Crystal record: W2CSe2 (R-3m)

This crystal was built from Nb2CSe2 (R-3m; itself a constructed crystal) by replacing Nb by W.

Method
We optimised the atoms and lattice with plane-wave r2SCAN+D3(BJ) in our DFT code, keeping the symmetry. We then ran RPA@r2SCAN (VASP) on the result. For comparison we relaxed it with the hybrid HSE06+D3(BJ) (our DFT code) and rVV10 (our DFT code).

Computing times, on virtual CPUs of a shared AMD EPYC server
Method | k-points | One run
r2SCAN+D3(BJ) (our DFT code) | 13×13×13 | 89 s on 1 CPU
rVV10 (our DFT code) | 13×13×13 | 65 s on 1 CPU
SCAN+rVV10 (VASP) | 13×13×13 | not given
r2SCAN+D3(BJ)+SOC (our DFT code) | 13×13×13 | 1.7 min on 2 CPUs
HSE12s (our DFT code) | 11×11×11 | 35 s on 12 CPUs
HSE06+D3(BJ) (our DFT code) | 11×11×11 | 36 s on 12 CPUs
RPA@r2SCAN (VASP) | n/a | not given
One run is the wall time to compute the 5-atom cell from scratch, at fixed geometry with those k-points, plus any analysis of its bands, orbitals and charges, which differs between methods. The RPA's time for a cell covers about twenty starts of its program, on the primitive cell and several k-meshes, which count as one run.

A machine-learned potential finds that this structure, once disturbed, distorts and gains at least 23 meV per atom. The formation energy's elemental references include diamond-cubic C. The RPA's numerical error is about 5 meV per atom in a crystal with a clear gap and 15 in one without, or at times three times that, so it doesn't resolve smaller differences. HSE06+D3(BJ) (our DFT code): In tests on layered crystals, this functional made a layer's own lattice about 1% too small, and put the layers about 3% too close. HSE06+D3(BJ) tends to make a metal's bands too wide and its moments too large, so a GGA is often nearer to measurement. The density of states is a broadened average over interpolated bands, and can be 20% or more from the value at the Fermi level itself.

Properties
Method | Formation energy (eV/atom) | Volume per atom (Å³) | Density of states at E_F (states/eV per atom) | Highest phonon at Γ (cm⁻¹)
r2SCAN+D3(BJ) | −0.221 | 16.87 | 0.33 | 652
HSE06+D3(BJ) | −0.174 | 15.83 | 0.25 | 701
rVV10 | −0.115 | 17.54 | 0.40 | 616
RPA@r2SCAN | −0.212 | n/a | n/a | n/a

It has no band gap in r2SCAN+D3(BJ), and the states at the Fermi level are mainly W d and Se p. It has none in HSE12s or HSE06+D3(BJ) either.

Stability
At 0 K, r2SCAN+D3(BJ) finds no imaginary vibration at the zone centre, though rVV10 finds almost no stiffness against one strain.

Structure
Trigonal, R-3m (No. 166, hexagonal axes), with a = 3.343 Å, c = 26.139 Å
C 3a (0, 0, 0)
Se 6c (0, 0, 0.2285)
W 6c (0, 0, 0.3714)